Relaxed point defects in RbAgZrS3 (Cmcm)

Each is one defect in a periodic cell, named by the atoms that it adds and removes. Nearby atoms may have rearranged, and its site needn't be the most stable one. Unless it was free, the lattice is the bulk crystal's, which may come from another functional.

One S vacancy (Ag10Rb10S29Zr10, charge +2), loosely relaxed in r2SCAN:
59
Lattice="0 0 10.1496 -9.6492 -7.419 0 9.6492 -7.419 0" pbc="T T T"
Zr 1.908 -7.351 0.144
Zr -5.777 -7.331 0.142
Zr -1.933 -7.338 0.172
S -3.892 -9.106 0.311
S -0.004 -9.117 0.305
S 3.873 -9.149 0.31
S -1.849 -1.76 0.339
S 1.895 -1.717 0.343
Rb -1.931 -11.138 2.527
Rb 1.932 -11.136 2.521
Ag -7.619 -8.213 2.546
Ag 7.636 -8.215 2.512
Ag -3.962 -8.092 2.533
Ag 0.006 -8.106 2.529
Ag 3.977 -8.095 2.505
S -5.886 -6.461 2.492
S -1.96 -6.526 2.514
S 1.966 -6.535 2.502
Rb 0.008 -3.857 2.52
Rb 3.882 -3.854 2.511
Rb -3.869 -3.848 2.524
S 5.894 -6.473 2.557
S -3.896 -9.181 4.714
S 0.002 -9.175 4.721
S 3.921 -9.136 4.717
S 1.854 -1.763 4.713
S -1.892 -1.732 4.708
Zr 5.767 -7.347 4.925
Zr -5.769 -7.478 5.222
Zr -1.928 -7.48 5.244
Zr 1.918 -7.466 5.22
S 1.828 -13.18 5.291
S -1.792 -13.139 5.325
Zr -0.008 -0.133 5.321
S -3.897 -5.709 5.381
S -0.006 -5.708 5.38
S 3.864 -5.666 5.38
Rb -3.864 -10.978 7.592
Rb 3.873 -10.978 7.58
Rb 0.009 -10.948 7.587
S -5.872 -8.288 7.584
S -1.955 -8.299 7.586
S 1.963 -8.293 7.577
S 5.877 -8.282 7.615
Ag -3.923 -6.702 7.61
Ag 0.009 -6.713 7.606
Ag 3.934 -6.694 7.584
Ag -7.744 -6.586 7.589
Ag 7.747 -6.576 7.607
Rb -1.966 -3.691 7.591
Rb 1.968 -3.691 7.611
S -0.001 -1.01 7.599
S 3.927 -5.682 9.804
S -3.889 -5.634 9.797
S 0.004 -5.644 9.798
S -1.817 -13.167 9.903
S 1.796 -13.129 9.862
Zr 0 -0.126 9.874
Zr 5.767 -7.465 9.993

One S vacancy (Ag10Rb10S29Zr10, charge +1, atomic moments summing to 0.5 μB), relaxed in r2SCAN:
59
Lattice="0 0 10.1496 -9.6492 -7.419 0 9.6492 -7.419 0" pbc="T T T"
Zr -5.811 -7.363 0.189
Zr -1.954 -7.335 0.181
Zr 1.929 -7.347 0.159
S 3.833 -9.161 0.303
S -3.882 -9.118 0.317
S -0.009 -9.103 0.31
S -1.923 -1.736 0.428
S 1.927 -1.728 0.399
Rb -1.918 -11.192 2.524
Rb 1.922 -11.191 2.525
Ag -3.95 -8.105 2.542
Ag 0.003 -8.096 2.533
Ag 3.962 -8.107 2.497
Ag -8.233 -7.878 2.511
Ag 8.239 -7.876 2.539
S -5.939 -6.559 2.526
S 5.945 -6.561 2.524
S -1.965 -6.513 2.521
S 1.97 -6.517 2.5
Rb -3.868 -3.804 2.515
Rb 0.004 -3.843 2.519
Rb 3.873 -3.808 2.514
S -1.923 -1.735 4.647
S 1.926 -1.739 4.621
S -3.861 -9.194 4.722
S 0.007 -9.171 4.721
S 3.91 -9.153 4.708
Zr 5.81 -7.375 4.865
Zr -5.776 -7.497 5.225
Zr 1.951 -7.473 5.229
S 1.862 -13.167 5.343
S -1.816 -13.137 5.344
Zr -1.932 -7.485 5.251
Zr 0.013 -0.149 5.256
S -3.893 -5.714 5.377
S 0.005 -5.718 5.377
S 3.886 -5.683 5.366
Rb -3.846 -11.004 7.593
Rb 0.003 -10.98 7.59
Rb 3.853 -11.006 7.578
S -5.854 -8.327 7.579
S -1.951 -8.3 7.595
S 1.963 -8.301 7.571
S 5.857 -8.328 7.621
Ag -7.761 -6.659 7.604
Ag -3.926 -6.705 7.613
Ag 0.01 -6.71 7.605
Ag 3.936 -6.7 7.583
Ag 7.762 -6.657 7.593
Rb -1.966 -3.677 7.611
Rb 1.969 -3.675 7.582
S 0.001 -1.027 7.599
S -1.857 -13.159 9.85
S 1.816 -13.134 9.85
S -0.004 -5.651 9.8
S 3.925 -5.68 9.804
S -3.914 -5.648 9.813
Zr -0.014 -0.144 9.939
Zr 5.778 -7.487 9.978

One Rb vacancy (Ag10Rb9S30Zr10, charge -1), relaxed in r2SCAN:
59
Lattice="0 0 10.1496 -9.6492 -7.419 0 9.6492 -7.419 0" pbc="T T T"
S 0.002 -9.251 0.345
S -1.924 -1.726 0.345
S 1.928 -1.727 0.346
S -3.891 -9.212 0.357
S 3.894 -9.213 0.357
Ag 7.753 -8.116 2.55
S 0.003 -13.871 2.57
Rb -1.998 -11.224 2.568
Rb 2.003 -11.223 2.568
Ag 0.001 -8.259 2.558
Ag -3.885 -8.175 2.555
Ag 3.888 -8.175 2.553
Ag -7.747 -8.118 2.55
S -1.891 -6.6 2.56
S 1.895 -6.6 2.56
S -5.767 -6.483 2.568
S 5.771 -6.483 2.567
Rb -3.541 -3.825 2.575
Rb 3.546 -3.826 2.574
S 0.002 -9.164 4.808
S -3.888 -9.123 4.795
S 3.893 -9.122 4.794
S -1.927 -1.635 4.8
S 1.931 -1.634 4.801
Zr 0.002 -14.729 4.904
Zr -1.916 -7.365 4.898
Zr 1.92 -7.365 4.897
Zr -5.786 -7.319 4.9
Zr 5.791 -7.318 4.899
S -1.937 -13.015 5.435
S 1.942 -13.016 5.434
S 0.003 -5.679 5.425
S -3.825 -5.64 5.435
S 3.83 -5.639 5.434
Rb -3.892 -11.029 7.647
Rb 0.002 -11.042 7.646
Rb 3.895 -11.031 7.646
S -5.792 -8.308 7.647
S 5.796 -8.309 7.648
Ag -7.712 -6.661 7.62
Ag -3.83 -6.701 7.625
Ag 0.002 -6.732 7.623
Ag 3.835 -6.703 7.623
Ag 7.718 -6.662 7.621
Rb -1.903 -3.606 7.644
Rb 1.908 -3.606 7.644
S 0.004 -0.877 7.649
S -1.935 -8.372 7.66
S 1.939 -8.373 7.659
S -1.937 -13.104 9.851
S 1.941 -13.103 9.851
S 0.002 -5.765 9.864
S -3.833 -5.722 9.857
S 3.837 -5.721 9.854
Zr -5.788 -7.486 9.988
Zr -1.919 -7.523 9.999
Zr 1.924 -7.523 9.999
Zr 5.792 -7.487 9.987
Zr 0.003 -0.054 9.994

One Ag vacancy (Ag9Rb10S30Zr10, charge -1), loosely relaxed in r2SCAN:
59
Lattice="0 0 10.1496 -9.6492 -7.419 0 9.6492 -7.419 0" pbc="T T T"
Zr 0.002 -14.832 0.001
S -1.914 -1.752 0.344
S 1.913 -1.752 0.343
S -3.895 -9.204 0.358
S 3.896 -9.209 0.361
S 0.001 -9.121 0.504
Ag -3.847 -8.11 2.542
Ag 3.851 -8.112 2.54
S -1.799 -6.657 2.536
S 1.804 -6.659 2.537
S 0.003 -13.933 2.551
Rb -1.884 -11.135 2.565
Rb 1.892 -11.138 2.565
Ag -7.735 -8.158 2.555
Ag 7.744 -8.155 2.554
S -5.805 -6.501 2.569
S 5.808 -6.496 2.57
Rb -3.807 -3.864 2.563
Rb 0 -3.869 2.555
Rb 3.811 -3.863 2.562
S 0.004 -9.112 4.634
S -3.883 -9.128 4.771
S 3.885 -9.124 4.769
S -1.941 -1.707 4.782
S 1.937 -1.713 4.784
Zr -1.855 -7.412 4.854
Zr 1.864 -7.407 4.859
Zr -5.76 -7.336 4.918
Zr 5.765 -7.327 4.901
Zr 0.002 -14.804 5.07
S -1.921 -13.054 5.416
S 1.924 -13.056 5.416
S -3.828 -5.66 5.41
S 3.829 -5.656 5.411
S 0 -5.649 5.431
Rb -3.881 -11.015 7.63
Rb 3.882 -11.013 7.629
S -5.799 -8.297 7.643
S 5.803 -8.299 7.644
Ag -7.736 -6.652 7.628
Ag -3.848 -6.69 7.622
Ag 0.003 -6.744 7.609
Ag 3.846 -6.69 7.619
Ag 7.744 -6.651 7.628
Rb -1.913 -3.61 7.636
Rb 1.92 -3.608 7.636
S 0.002 -0.868 7.625
Rb 0 -10.95 7.654
S -1.938 -8.344 7.668
S 1.939 -8.345 7.669
S 0.004 -5.703 9.817
S -1.951 -13.101 9.861
S 1.949 -13.098 9.861
S -3.844 -5.719 9.865
S 3.845 -5.72 9.86
Zr -5.761 -7.475 9.998
Zr 5.763 -7.481 9.982
Zr -1.87 -7.526 10.059
Zr 1.879 -7.528 10.062

One Zr vacancy (Ag10Rb10S30Zr9, charge -4), loosely relaxed in r2SCAN:
59
Lattice="0 0 10.1496 -9.6492 -7.419 0 9.6492 -7.419 0" pbc="T T T"
Zr -1.943 -7.407 0.025
Zr 5.864 -7.416 0.009
S -3.731 -9.165 0.332
S 0 -9.173 0.326
S 3.737 -9.174 0.336
S -2.33 -1.934 0.399
S 2.337 -1.936 0.399
Ag -8.18 -7.912 2.117
Ag 8.187 -7.915 2.12
Rb 0.002 -3.727 2.381
Rb -2.026 -11.235 2.532
Rb 2.032 -11.238 2.534
Ag 0.003 -8.185 2.543
Ag -3.866 -8.126 2.546
Ag 3.865 -8.128 2.545
Rb -3.905 -3.826 2.512
Rb 3.91 -3.826 2.511
S -5.825 -6.581 2.571
S 5.827 -6.585 2.57
S -1.908 -6.529 2.55
S 1.911 -6.529 2.554
S 0.003 -13.58 2.909
S -1.989 -1.667 4.486
S 1.994 -1.668 4.483
S -3.822 -9.176 4.763
S 0.005 -9.179 4.768
S 3.823 -9.174 4.766
Zr -5.86 -7.418 5.074
Zr -1.953 -7.428 5.097
Zr 1.948 -7.415 5.057
Zr 5.854 -7.421 5.081
Zr 9.644 -7.419 5.074
S -3.818 -5.666 5.381
S 0 -5.661 5.377
S 3.828 -5.665 5.382
S -1.991 -13.168 5.661
S 1.996 -13.165 5.66
S 0.007 -1.251 7.244
Rb -3.905 -11.011 7.637
Rb 3.911 -11.012 7.636
S -5.824 -8.257 7.577
S -1.909 -8.309 7.593
S 1.914 -8.308 7.596
S 5.83 -8.257 7.575
Ag -3.865 -6.712 7.602
Ag 0.003 -6.654 7.602
Ag 3.874 -6.709 7.602
Rb -2.022 -3.601 7.61
Rb 2.032 -3.6 7.613
Rb 0.001 -11.109 7.766
Ag -8.169 -6.912 8.016
Ag 8.179 -6.921 8.023
S -2.33 -12.902 9.75
S 2.335 -12.901 9.752
S -3.733 -5.665 9.812
S 0.006 -5.663 9.819
S 3.735 -5.668 9.814
Zr -5.861 -7.417 10.149
Zr 1.949 -7.426 10.129

One Zr vacancy (Ag10Rb10S30Zr9, charge -3, atomic moments summing to 0.8 μB), loosely relaxed in r2SCAN:
59
Lattice="0 0 10.1496 -9.6492 -7.419 0 9.6492 -7.419 0" pbc="T T T"
Zr -1.93 -7.342 0.184
S -0.023 -9.159 0.337
S 3.725 -9.191 0.336
S -3.702 -9.147 0.311
S -2.363 -1.924 0.446
S 2.375 -1.922 0.446
Ag -8.23 -7.639 1.821
Ag 8.234 -7.636 1.821
Rb 0.008 -3.657 2.388
Rb -2.007 -11.176 2.493
Rb 2.011 -11.177 2.5
Ag -3.919 -8.096 2.519
Ag 3.922 -8.091 2.523
S -1.923 -6.495 2.547
Ag 0.005 -8.147 2.554
S -5.896 -6.584 2.574
S 5.899 -6.587 2.568
S 1.928 -6.511 2.564
Rb -3.918 -3.826 2.578
Rb 3.917 -3.832 2.587
S 0.002 -13.559 2.962
S -1.957 -1.641 4.458
S 1.962 -1.643 4.458
S -3.839 -9.183 4.724
S 3.831 -9.162 4.741
S 0.025 -9.177 4.755
Zr 1.948 -7.377 4.948
Zr -5.882 -7.448 5.094
Zr 5.892 -7.443 5.088
Zr -1.942 -7.48 5.23
Zr 0.006 -0.03 5.179
S -3.835 -5.698 5.384
S -0.026 -5.671 5.372
S 3.853 -5.67 5.399
S -1.961 -13.206 5.708
S 1.97 -13.208 5.709
S 0.003 -1.348 7.287
Rb -3.898 -11.016 7.547
Rb 3.9 -11.015 7.553
S -5.86 -8.279 7.581
S -1.915 -8.34 7.566
S 1.921 -8.317 7.589
S 5.864 -8.277 7.576
Ag -3.907 -6.742 7.608
Ag -0.003 -6.671 7.584
Ag 3.919 -6.727 7.614
Rb -2.035 -3.67 7.642
Rb 2.041 -3.67 7.646
Rb 0.003 -11.147 7.759
Ag -8.226 -7.1 8.253
Ag 8.228 -7.105 8.255
S -2.382 -12.902 9.725
S 2.378 -12.898 9.727
S 0.019 -5.663 9.801
S 3.717 -5.678 9.823
S -3.73 -5.646 9.794
Zr 1.936 -7.473 9.997
Zr -5.78 -7.418 10.133
Zr 5.783 -7.427 10.131

One interstitial S atom (Ag10Rb10S31Zr10, charge -2), loosely relaxed in r2SCAN:
61
Lattice="0 0 10.1496 -9.6492 -7.419 0 9.6492 -7.419 0" pbc="T T T"
Zr 1.927 -6.86 0.109
S 1.922 -4.461 0.138
Zr 0.017 -14.653 0.194
S -7.716 -8.869 0.237
Zr -1.988 -7.538 0.225
Zr 5.841 -7.536 0.222
Zr -5.805 -7.229 0.201
S -4.039 -9.162 0.299
S 0.003 -9.086 0.324
S 3.856 -9.089 0.323
S -1.753 -1.74 0.298
S 0.011 -13.832 2.543
Rb -1.984 -11.237 2.473
Rb 1.926 -11.14 2.453
Ag -4.038 -8.211 2.538
Ag 7.895 -8.208 2.538
Ag -7.726 -8.091 2.516
S -5.804 -6.414 2.546
Rb -0.055 -3.92 2.537
Rb 3.91 -3.921 2.53
Rb -3.804 -3.821 2.475
Ag -0.068 -8.198 2.581
Ag 3.928 -8.2 2.579
S -2.02 -6.63 2.582
S 5.878 -6.628 2.58
S 1.93 -6.619 2.653
S -3.916 -9.246 4.722
S -1.873 -1.821 4.724
S 1.928 -1.753 4.662
S 0.005 -9.273 4.772
S 3.856 -9.273 4.77
Zr -1.962 -7.571 5.223
Zr 5.819 -7.567 5.221
Zr -5.796 -7.477 5.247
Zr 1.931 -7.529 5.201
Zr 0.009 -0.054 5.247
S -1.938 -13.157 5.395
S 1.931 -13.113 5.382
S -0.039 -5.779 5.376
S 3.9 -5.775 5.376
S -3.85 -5.74 5.398
Rb 1.928 -3.634 7.279
S -2.007 -8.459 7.545
S 5.871 -8.454 7.545
Rb -3.886 -11.067 7.576
S -5.824 -8.327 7.551
Ag -0.067 -6.817 7.573
Ag 3.931 -6.811 7.574
Ag -3.845 -6.73 7.63
Ag 7.706 -6.723 7.629
Ag -7.712 -6.644 7.627
Rb -1.903 -3.649 7.575
S 0.037 -0.901 7.554
Rb 0.008 -11.012 7.67
Rb 3.858 -11.011 7.667
S 1.932 -8.268 7.655
S -0.529 -5.752 9.688
S 4.382 -5.747 9.692
S -1.859 -13.036 9.789
S 1.93 -12.923 9.779
S -3.928 -5.616 9.787

One interstitial S atom (Ag10Rb10S31Zr10, charge -1, atomic moments summing to 0.7 μB), loosely relaxed in r2SCAN:
61
Lattice="0 0 10.1496 -9.6492 -7.419 0 9.6492 -7.419 0" pbc="T T T"
Zr 1.932 -7.18 0.083
Zr 0.017 -14.696 0.19
Zr -1.986 -7.485 0.232
Zr 5.844 -7.483 0.231
Zr -5.804 -7.276 0.19
S -3.988 -9.161 0.314
S 0.01 -9.106 0.331
S 3.851 -9.107 0.33
S -1.801 -1.741 0.312
S 1.931 -1.56 0.255
S -0.009 -13.858 2.534
Rb -1.982 -11.246 2.506
Rb 1.931 -11.193 2.498
Ag -7.72 -8.06 2.488
S -5.782 -6.44 2.535
Rb 0.017 -3.88 2.472
Rb 3.84 -3.879 2.469
Rb -3.806 -3.826 2.508
Ag -3.983 -8.2 2.552
Ag -0.031 -8.205 2.585
Ag 3.891 -8.206 2.583
Ag 7.843 -8.2 2.55
S -1.983 -6.616 2.585
S 1.93 -6.606 2.626
S 5.844 -6.616 2.584
S 1.929 -1.726 4.627
S -3.903 -9.233 4.739
S -1.887 -1.811 4.739
S 0.019 -9.244 4.792
S 3.841 -9.245 4.791
Zr -1.957 -7.552 5.247
Zr 5.814 -7.551 5.247
Zr -5.797 -7.471 5.249
Zr 1.931 -7.494 5.177
Zr 0.009 -0.051 5.25
S -1.938 -13.156 5.4
S 1.931 -13.111 5.392
S -0.039 -5.755 5.372
S 3.899 -5.752 5.37
S -3.852 -5.735 5.4
Rb 1.932 -3.599 7.126
Rb -3.858 -11.044 7.578
S -1.974 -8.41 7.585
S 5.833 -8.406 7.585
S -5.815 -8.332 7.561
Ag -7.715 -6.667 7.626
Ag -3.856 -6.72 7.629
Ag -0.089 -6.724 7.609
Ag 3.943 -6.721 7.607
Ag 7.72 -6.721 7.629
Rb -1.933 -3.624 7.575
S 0.03 -0.914 7.562
Rb 0.02 -11.011 7.666
Rb 3.841 -11.011 7.666
S 1.928 -8.205 7.674
S -1.867 -13.064 9.805
S 1.93 -12.979 9.792
S -0.473 -5.655 9.77
S 4.327 -5.656 9.77
S -3.922 -5.644 9.804
S 1.919 -4.76 9.991

One interstitial Rb atom (Ag10Rb11S30Zr10, charge +1), relaxed in r2SCAN:
61
Lattice="0 0 10.1496 -9.6492 -7.419 0 9.6492 -7.419 0" pbc="T T T"
S -7.72 -8.722 0.052
Zr -0.022 -14.52 0.162
Zr -5.769 -7.1 0.162
S -4.039 -9.113 0.35
S -1.753 -1.696 0.35
S -0.045 -9.308 0.365
S 3.902 -9.307 0.364
Rb 1.926 -4.035 0.878
Ag -7.721 -8.119 2.407
S 0.005 -13.831 2.518
Rb -1.937 -11.214 2.496
Ag -0.009 -8.174 2.523
Ag 3.867 -8.175 2.523
S -5.798 -6.411 2.518
Rb -3.854 -3.796 2.497
Rb 1.928 -11.192 2.576
Ag -3.912 -8.11 2.56
Ag 7.765 -8.11 2.56
S 1.929 -6.567 2.639
S -1.929 -6.547 2.566
S 5.785 -6.545 2.566
Rb -0.338 -3.809 3.133
Rb 4.193 -3.809 3.129
S 1.928 -1.689 4.615
S -0.022 -9.186 4.752
S 3.88 -9.184 4.753
S -3.829 -9.104 4.786
S -1.963 -1.684 4.787
Zr 1.929 -7.485 4.935
Zr -1.926 -7.378 4.902
Zr 5.784 -7.377 4.903
Zr -0.008 -14.791 5.231
Zr -5.784 -7.373 5.232
S -1.952 -13.059 5.384
S 1.929 -13.053 5.367
S -3.839 -5.641 5.384
S 0.025 -5.749 5.52
S 3.832 -5.748 5.519
Rb 1.927 -3.57 7.305
S -5.797 -8.239 7.53
S 0.006 -0.821 7.529
Rb -0.068 -11.067 7.568
Rb 3.928 -11.065 7.567
S 1.929 -8.516 7.631
Ag 0.005 -6.898 7.628
Ag 3.852 -6.895 7.628
Ag -3.8 -6.68 7.582
Ag 7.661 -6.678 7.583
Ag -7.72 -6.599 7.615
Rb -3.956 -11.058 7.683
S -1.994 -8.432 7.653
S 5.852 -8.43 7.653
Rb -1.834 -3.638 7.683
S -2.069 -13.053 9.785
S 1.929 -12.836 9.765
S -0.026 -5.904 9.821
S 3.884 -5.905 9.823
S -3.721 -5.634 9.785
Zr 1.929 -7.733 9.953
Zr -1.981 -7.606 9.978
Zr 5.84 -7.606 9.977

One interstitial Ag atom (Ag11Rb10S30Zr10, charge +1), loosely relaxed in r2SCAN:
61
Lattice="0 0 10.1496 -9.6492 -7.419 0 9.6492 -7.419 0" pbc="T T T"
S -3.803 -9.221 0.378
S -0.003 -9.177 0.365
S 3.859 -9.14 0.365
S -1.931 -1.762 0.367
S 1.869 -1.8 0.377
S 0.01 -13.94 2.568
Rb -1.907 -11.236 2.557
Rb 1.935 -11.229 2.59
Ag -7.713 -8.153 2.556
Ag -3.868 -8.15 2.554
Ag -0.002 -8.141 2.566
Ag 3.859 -8.126 2.574
Ag 7.715 -8.143 2.569
S -5.793 -6.518 2.568
S -1.942 -6.52 2.567
S 1.922 -6.501 2.591
S 5.795 -6.501 2.592
Rb -3.871 -3.813 2.589
Rb -0.026 -3.817 2.558
Rb 3.859 -3.827 2.99
S -3.868 -9.103 4.785
S -0.013 -9.129 4.793
S 3.859 -9.137 4.79
S -1.921 -1.712 4.794
S 1.933 -1.681 4.788
Zr -0.004 -14.758 4.917
Zr 1.919 -7.378 4.924
Zr 5.798 -7.378 4.923
Zr -5.79 -7.317 4.909
Zr -1.934 -7.339 4.919
S -1.92 -13.07 5.416
S -0.014 -5.654 5.417
S 1.937 -13.069 5.459
S 3.859 -5.702 5.508
S -3.87 -5.647 5.458
Rb -3.722 -11.063 7.41
Rb 1.788 -3.645 7.408
Ag -7.659 -6.748 7.633
Ag -3.923 -6.745 7.631
Ag -0.018 -6.69 7.617
Ag 7.734 -6.688 7.617
Rb 0.046 -11.024 7.66
Rb 3.86 -11.008 7.658
S -5.791 -8.44 7.72
S -1.93 -8.32 7.659
S 1.925 -8.305 7.672
S 5.794 -8.305 7.671
Ag 3.859 -6.693 7.711
Rb -1.977 -3.609 7.661
S -0.004 -0.901 7.659
S -1.921 -13.108 9.846
S -0.011 -5.691 9.846
S 1.939 -13.148 9.855
S -3.872 -5.725 9.853
S 3.86 -5.679 9.907
Zr -5.788 -7.476 10.024
Zr 1.882 -7.503 10.021
Zr 5.838 -7.504 10.022
Zr -1.904 -7.444 9.981
Ag 3.858 -3.241 10.005
Zr -0.032 -0.027 9.981

One interstitial Zr atom (Ag10Rb10S30Zr11, charge +4), loosely relaxed in r2SCAN:
61
Lattice="0 0 10.1496 -9.6492 -7.419 0 9.6492 -7.419 0" pbc="T T T"
Zr -0.235 -14.592 0.027
Zr -1.709 -7.179 0.032
Zr 1.984 -7.515 0.113
Zr 5.722 -7.519 0.106
S 3.854 -9.276 0.267
S -0.112 -9.13 0.256
S -1.823 -1.709 0.254
S -7.484 -9.081 0.598
S -4.084 -9.068 0.598
S -0.218 -13.598 2.308
S -1.719 -6.18 2.309
Rb -2.143 -11.245 2.513
Rb 1.879 -11.174 2.491
Zr -5.79 -8.814 2.49
Ag 3.859 -8.296 2.512
Ag -0.192 -8.218 2.525
Ag 7.914 -8.222 2.526
S 1.875 -6.783 2.508
S 5.843 -6.788 2.505
S -5.79 -6.48 2.529
Rb 3.861 -4.524 2.536
Rb -3.816 -3.755 2.491
Rb 0.211 -3.828 2.519
Ag -8.523 -8.029 2.639
Ag -3.057 -8.031 2.657
S -4.136 -9.162 4.489
S 2.194 -1.733 4.487
S 3.857 -9.326 4.726
S -0.091 -9.228 4.726
S -1.842 -1.812 4.727
Zr 1.98 -7.626 5.211
Zr 5.737 -7.627 5.204
S 1.857 -13.081 5.319
Zr -1.752 -7.397 5.267
Zr 9.473 -7.402 5.262
Zr -5.793 -7.156 5.272
S -3.791 -5.664 5.319
S -2.005 -13.156 5.362
S 3.858 -5.838 5.397
S 0.075 -5.734 5.37
Rb -3.907 -11.023 7.58
Rb -0.079 -11.014 7.572
Rb 3.86 -11.011 7.568
S 1.91 -8.424 7.576
S 5.809 -8.425 7.576
S -1.943 -8.264 7.584
S -5.792 -8.243 7.582
Ag 3.863 -6.84 7.607
Ag 0.068 -6.711 7.594
Ag 7.648 -6.708 7.587
Ag -7.754 -6.625 7.556
Ag -3.827 -6.626 7.555
Rb -1.849 -3.596 7.573
Rb 1.973 -3.606 7.594
S 0.01 -0.844 7.583
S -2.102 -13.035 9.739
S 0.161 -5.617 9.744
S 1.917 -13.025 9.765
S 3.856 -5.775 9.779
S -3.852 -5.604 9.764
Zr -5.792 -7.156 9.87

One interstitial Zr atom (Ag10Rb10S30Zr11, charge +3, atomic moments summing to 0.7 μB), loosely relaxed in r2SCAN:
61
Lattice="0 0 10.1496 -9.6492 -7.419 0 9.6492 -7.419 0" pbc="T T T"
Zr -0.191 -14.6 0.029
Zr -1.751 -7.184 0.034
Zr 1.97 -7.516 0.107
Zr 5.74 -7.518 0.105
S 3.856 -9.273 0.259
S -0.114 -9.132 0.261
S -1.821 -1.713 0.256
S -7.501 -9.047 0.616
S -4.071 -9.038 0.618
S -0.225 -13.583 2.284
S -1.712 -6.165 2.286
Rb -2.144 -11.225 2.52
Rb 1.875 -11.177 2.491
Ag 3.857 -8.292 2.502
Ag -0.191 -8.21 2.525
Ag 7.909 -8.213 2.521
S 1.878 -6.769 2.499
S 5.838 -6.772 2.497
S -5.791 -6.432 2.519
Rb 3.859 -4.484 2.504
Rb -3.813 -3.757 2.492
Rb 0.212 -3.808 2.523
Zr -5.79 -8.803 2.583
Ag -8.522 -8 2.672
Ag -3.059 -8 2.688
S -4.071 -9.171 4.538
S 2.131 -1.743 4.534
S 3.857 -9.321 4.716
S -0.08 -9.233 4.721
S -1.854 -1.814 4.719
Zr -5.792 -7.135 5.109
Zr 1.964 -7.627 5.207
Zr 5.753 -7.628 5.204
S 1.788 -13.062 5.334
Zr -1.792 -7.416 5.304
Zr 9.513 -7.418 5.298
S -3.72 -5.645 5.334
S -2.001 -13.172 5.366
S 0.07 -5.751 5.373
S 3.858 -5.837 5.382
Rb 3.86 -11.047 7.539
Ag -7.743 -6.645 7.548
Ag -3.837 -6.646 7.548
Rb -3.914 -11.018 7.602
Rb -0.074 -11.033 7.563
S 1.917 -8.436 7.573
S 5.801 -8.436 7.572
S -1.943 -8.298 7.606
S -5.792 -8.241 7.577
Ag 3.86 -6.834 7.594
Ag 0.066 -6.734 7.595
Ag 7.651 -6.73 7.588
Rb -1.854 -3.615 7.562
Rb 1.979 -3.601 7.612
S 0.009 -0.877 7.603
S -2.09 -13.047 9.733
S 1.916 -13.021 9.747
S -3.851 -5.6 9.745
S 0.152 -5.629 9.737
S 3.858 -5.781 9.771
Zr -5.791 -7.193 9.851

S in place of one Rb atom (Ag10Rb9S31Zr10, charge +1), loosely relaxed in r2SCAN:
60
Lattice="0 0 10.1496 -9.6492 -7.419 0 9.6492 -7.419 0" pbc="T T T"
Zr -5.797 -7.275 0.143
Zr 5.809 -7.283 0.143
S 0.002 -9.178 0.241
S -3.826 -9.089 0.339
S 3.827 -9.089 0.336
S -1.989 -1.649 0.298
S 1.997 -1.645 0.299
Rb -2.029 -11.282 2.54
Rb 2.011 -11.261 2.536
Ag -0.061 -8.529 2.518
Ag -3.985 -8.173 2.543
Ag 3.988 -8.179 2.544
Ag -7.689 -8.074 2.527
Ag 7.696 -8.078 2.528
S -5.72 -6.424 2.493
S -1.668 -6.384 2.527
S 1.669 -6.41 2.525
S 5.722 -6.432 2.495
S 0.013 -5.163 2.524
Rb -3.611 -3.772 2.518
Rb 3.602 -3.777 2.517
S 0.002 -13.9 2.554
S -3.794 -9.124 4.718
S 3.8 -9.124 4.722
S -1.93 -1.672 4.746
S 1.934 -1.664 4.746
S 0.001 -9.174 4.797
Zr 0.002 -14.767 4.892
Zr -5.802 -7.416 5.236
Zr -1.912 -7.44 5.221
Zr 1.92 -7.44 5.223
Zr 5.815 -7.421 5.236
S -1.97 -13.055 5.403
S 1.972 -13.057 5.401
S -3.802 -5.667 5.366
S 3.808 -5.673 5.362
S 0.004 -5.72 5.472
Rb -0.002 -11.092 7.581
Rb -3.897 -11.028 7.617
Rb 3.903 -11.032 7.615
S -1.955 -8.374 7.598
S 1.956 -8.377 7.598
S -5.741 -8.265 7.577
S 5.746 -8.266 7.579
Ag -0.001 -6.787 7.598
Ag -7.686 -6.664 7.613
Ag 7.69 -6.664 7.615
Ag -3.804 -6.633 7.593
Ag 3.805 -6.636 7.591
Rb -1.904 -3.532 7.591
Rb 1.906 -3.53 7.592
S 0.002 -0.845 7.639
S 0.001 -5.72 9.725
S -1.915 -13.034 9.812
S 1.918 -13.032 9.81
S -3.766 -5.635 9.804
S 3.775 -5.64 9.803
Zr -1.911 -7.444 9.969
Zr 1.918 -7.44 9.969
Zr 0.005 -0.027 9.998
